Relaxed point defects in Ti3Co4Cu (R-3m)

Each is one defect in a periodic cell, named by the atoms that it adds and removes. Nearby atoms may have rearranged, and its site needn't be the most stable one. Unless it was free, the lattice is the bulk crystal's, which may come from another functional.

One Ti vacancy (Co40Cu10Ti29, net moment 0.6 μB), relaxed in r2SCAN:
79
Lattice="4.184 -4.8311 -6.8446 8.3679 7.0674 0.1267 8.3679 -2.2363 6.7179" pbc="T T T"
Co 12.543 2.193 -6.629
Co 10.419 1.036 -5.95
Ti 6.032 -3.765 -5.019
Ti 8.359 -0.122 -4.924
Ti 12.543 0.105 -4.938
Co 6.255 -1.325 -4.327
Co 10.492 -1.239 -4.322
Cu 4.176 -2.423 -3.426
Cu 8.387 -2.418 -3.42
Cu 6.284 1.107 -3.369
Cu 14.63 1.097 -3.35
Cu 10.459 1.106 -3.345
Co 6.301 -3.567 -2.536
Co 10.471 -3.591 -2.504
Co 12.544 -0.087 -2.457
Co 16.742 -0.061 -2.454
Co 4.174 -0.042 -2.45
Co 8.355 -0.043 -2.441
Co 10.426 3.514 -2.406
Ti 12.545 2.327 -1.966
Ti 8.383 -4.741 -1.909
Ti 14.64 -1.221 -1.857
Ti 2.045 -1.157 -1.821
Ti 6.272 -1.195 -1.847
Ti 10.447 -1.213 -1.846
Ti 8.347 2.353 -1.778
Co 10.455 -5.919 -0.886
Co 4.175 -2.384 -0.884
Co 12.545 -2.374 -0.855
Co 8.363 -2.372 -0.839
Co 16.727 -2.378 -0.849
Co 6.258 1.166 -0.773
Co 10.458 1.169 -0.806
Co 14.635 1.159 -0.811
Co 8.354 4.728 -0.691
Ti 14.634 -3.562 -0.052
Ti 10.458 -3.564 -0.046
Ti 4.167 -0.007 0.011
Ti 8.362 0.01 0.019
Ti 12.545 0.004 -0.031
Ti 16.732 -0.002 0.011
Ti 10.449 3.523 0.04
Ti 14.632 3.508 0.043
Ti 6.266 3.525 0.083
Co 12.545 -4.656 0.691
Co 6.264 -1.185 0.781
Co 10.455 -1.175 0.777
Co 14.637 -1.18 0.778
Co 12.545 2.35 0.806
Co 4.133 2.331 0.877
Co 16.767 2.33 0.871
Co 8.357 2.4 0.881
Co 10.476 5.866 0.882
Ti 8.365 -2.361 1.785
Ti 12.544 -2.353 1.782
Ti 19.05 1.068 1.826
Ti 6.257 1.184 1.87
Ti 10.452 1.194 1.854
Ti 14.645 1.179 1.85
Ti 12.532 4.71 1.905
Co 10.464 -3.558 2.402
Co 12.548 0.031 2.448
Co 4.104 0.041 2.456
Co 8.357 0.027 2.48
Co 16.793 0.044 2.459
Co 10.408 3.592 2.502
Co 14.634 3.559 2.53
Cu 6.245 -1.118 3.353
Cu 10.454 -1.142 3.351
Cu 8.362 2.397 3.425
Cu 12.52 2.409 3.403
Cu 16.718 2.405 3.432
Co 8.349 -2.286 4.215
Co 10.438 1.229 4.328
Co 14.623 1.266 4.329
Ti 12.532 0.095 4.938
Ti 8.36 0.01 5
Ti 14.667 3.661 5.03
Co 10.451 -1.083 5.955

One Co vacancy (Co39Cu10Ti30, net moment 1.6 μB), relaxed in r2SCAN:
79
Lattice="4.184 -4.8311 -6.8446 8.3679 7.0674 0.1267 8.3679 -2.2363 6.7179" pbc="T T T"
Ti 12.552 2.233 -6.707
Co 10.454 1.053 -5.955
Ti 6.15 -3.705 -4.943
Ti 8.365 -0.11 -4.927
Ti 12.555 0.017 -4.871
Co 6.269 -1.29 -4.328
Co 10.481 -1.244 -4.324
Cu 4.186 -2.411 -3.439
Cu 8.38 -2.412 -3.423
Cu 10.469 1.108 -3.362
Cu 14.637 1.106 -3.364
Co 6.308 -3.556 -2.51
Co 10.463 -3.573 -2.518
Co 4.186 -0.024 -2.455
Co 16.749 -0.046 -2.458
Co 12.554 -0.081 -2.429
Co 8.36 -0.039 -2.447
Co 10.432 3.511 -2.384
Ti 12.555 2.332 -1.989
Ti 8.383 -4.731 -1.91
Ti 2.089 -1.185 -1.86
Ti 14.656 -1.206 -1.853
Ti 6.276 -1.184 -1.847
Ti 10.452 -1.203 -1.845
Ti 8.354 2.345 -1.783
Co 10.476 -5.905 -0.901
Co 4.183 -2.378 -0.886
Co 8.371 -2.366 -0.836
Co 12.554 -2.361 -0.849
Co 16.738 -2.369 -0.845
Co 6.267 1.173 -0.775
Co 10.468 1.175 -0.817
Co 14.644 1.168 -0.818
Co 8.364 4.715 -0.702
Ti 10.468 -3.551 -0.053
Ti 14.64 -3.551 -0.055
Ti 4.165 -0.001 0.003
Ti 8.371 0.011 0.007
Ti 12.555 0.02 -0.029
Ti 16.753 0.006 0.005
Ti 10.463 3.528 0.042
Ti 14.637 3.517 0.041
Ti 6.28 3.536 0.078
Co 12.554 -4.688 0.693
Co 6.272 -1.176 0.779
Co 10.462 -1.168 0.777
Co 14.649 -1.17 0.774
Co 12.554 2.362 0.803
Co 4.153 2.344 0.865
Co 16.767 2.346 0.864
Co 8.368 2.395 0.865
Co 10.467 5.881 0.881
Ti 8.37 -2.348 1.788
Ti 12.557 -2.333 1.778
Ti 10.466 1.198 1.844
Ti 14.651 1.188 1.844
Ti 18.956 1.126 1.902
Ti 6.267 1.191 1.853
Ti 12.547 4.719 1.904
Co 10.472 -3.525 2.384
Co 12.556 0.039 2.448
Co 4.142 0.04 2.457
Co 8.37 0.038 2.453
Co 16.777 0.045 2.459
Co 10.44 3.588 2.503
Co 14.642 3.567 2.507
Cu 14.654 -1.121 3.347
Cu 6.268 -1.115 3.353
Cu 10.46 -1.126 3.352
Cu 8.371 2.413 3.416
Cu 12.544 2.417 3.4
Cu 16.73 2.421 3.427
Co 8.364 -2.266 4.279
Co 10.464 1.254 4.32
Co 14.637 1.259 4.322
Ti 8.37 0.111 4.93
Ti 12.55 0.107 4.933
Ti 14.647 3.632 4.989
Co 10.448 -1.07 5.94

One Cu vacancy (Co40Cu9Ti30, net moment 0.6 μB), relaxed in r2SCAN:
79
Lattice="4.184 -4.8311 -6.8446 8.3679 7.0674 0.1267 8.3679 -2.2363 6.7179" pbc="T T T"
Co 10.466 1.057 -5.945
Ti 6.283 -3.637 -4.989
Ti 8.375 -0.109 -4.91
Ti 12.552 -0.094 -4.919
Co 6.278 -1.271 -4.32
Co 10.469 -1.264 -4.339
Co 12.563 2.277 -4.25
Cu 4.179 -2.413 -3.403
Cu 8.373 -2.402 -3.407
Cu 12.561 -2.417 -3.408
Cu 10.47 1.115 -3.359
Cu 6.28 1.111 -3.336
Cu 14.657 1.118 -3.33
Co 6.278 -3.57 -2.502
Co 10.463 -3.568 -2.508
Co 4.196 -0.012 -2.446
Co 8.361 -0.006 -2.438
Co 12.557 -0.03 -2.438
Co 16.76 -0.036 -2.414
Co 10.427 3.488 -2.385
Ti 8.367 -4.716 -1.888
Ti 2.102 -1.188 -1.844
Ti 6.276 -1.199 -1.83
Ti 10.461 -1.181 -1.844
Ti 14.652 -1.171 -1.845
Ti 12.552 2.349 -1.774
Ti 8.244 2.41 -1.831
Co 10.463 -5.92 -0.915
Co 4.184 -2.365 -0.827
Co 8.37 -2.359 -0.828
Co 12.561 -2.353 -0.839
Co 16.733 -2.345 -0.841
Co 10.436 1.19 -0.793
Co 6.281 1.156 -0.745
Co 14.648 1.178 -0.733
Co 8.38 4.722 -0.69
Ti 10.463 -3.539 -0.061
Ti 14.665 -3.527 -0.061
Ti 4.193 0.01 0.008
Ti 8.365 0.021 -0.001
Ti 12.568 0.019 0.028
Ti 16.735 0.012 0.036
Ti 6.283 3.543 0.057
Ti 10.45 3.532 0.07
Ti 14.641 3.517 0.107
Co 12.566 -4.703 0.718
Co 6.282 -1.172 0.799
Co 10.464 -1.166 0.781
Co 14.652 -1.155 0.828
Co 4.2 2.373 0.846
Co 8.354 2.377 0.849
Co 12.554 2.363 0.908
Co 16.732 2.364 0.895
Co 10.461 5.904 0.92
Ti 8.383 -2.325 1.79
Ti 12.558 -2.35 1.788
Ti 10.447 1.203 1.846
Ti 6.277 1.189 1.86
Ti 18.848 1.193 1.856
Ti 12.543 4.725 1.946
Ti 14.64 1.216 2.08
Co 10.476 -3.491 2.393
Co 4.183 0.047 2.477
Co 8.369 0.044 2.465
Co 12.517 0.029 2.461
Co 16.77 0.027 2.458
Co 10.456 3.569 2.53
Co 14.641 3.614 2.499
Cu 6.278 -1.113 3.376
Cu 10.452 -1.122 3.368
Cu 16.742 2.43 3.437
Co 12.6 2.4 3.492
Co 8.356 -2.285 4.268
Co 10.523 1.265 4.307
Ti 8.376 0.108 4.939
Ti 12.684 0.16 4.892
Ti 14.648 3.531 4.929
Co 10.495 -1.045 5.922
Ti 8.37 -2.236 6.712
